Relaxed structures from a DFT study of the aqueous cleavage of the Si-N bond of Si(OH)3-NH2 (a cluster model of silicon nitride) by F⁻; no further explicit waters

They can include metastable forms and fragments. Learned potentials proposed many of the starting structures.

The reactants' complex (1 F, 5 H, 1 N, 3 O and 1 Si atoms, charge -1, singlet), relaxed in B3LYP-D4 in a continuum of water:
11
pbc="F F F"
O 1.797 -0.765 -0.813
Si 0.286 -0.227 -0.389
O -0.405 -0.206 -1.894
O -0.365 -1.27 0.656
N 0.207 1.35 0.263
F -2.302 -0.761 1.977
H 2.418 -0.925 -0.089
H -1.287 0.189 -1.956
H -1.234 -1.022 1.238
H 0.571 2.146 -0.257
H 0.314 1.491 1.265

The products' complex (1 F, 5 H, 1 N, 3 O and 1 Si atoms, charge -1, singlet), relaxed in B3LYP-D4 in a continuum of water:
11
pbc="F F F"
O -0.705 0.716 0.818
Si 0.138 -0.438 1.62
O 1.641 -0.446 0.89
O 0.122 -0.336 3.18
N -0.596 0.676 -1.894
F -0.515 -1.869 1.11
H 0.358 0.813 -2.237
H 2.313 -1 1.313
H -1.171 1.4 -2.331
H -0.667 0.701 -0.194
H -0.916 -0.219 -2.273

An intermediate (1 F, 5 H, 1 N, 3 O and 1 Si atoms, charge -1, singlet), relaxed in B3LYP-D4 in a continuum of water:
11
pbc="F F F"
O 0.175 1.131 1.15
Si -0.477 -0.238 0.38
O -1.929 -0.231 -0.267
O 0.632 -1.491 0.074
N 0.356 0.596 -1.297
F -0.867 -0.948 1.94
H 0.039 1.1 2.108
H -0.067 1.507 -1.49
H 0.599 -2.169 0.762
H 1.369 0.736 -1.247
H 0.171 0.008 -2.113
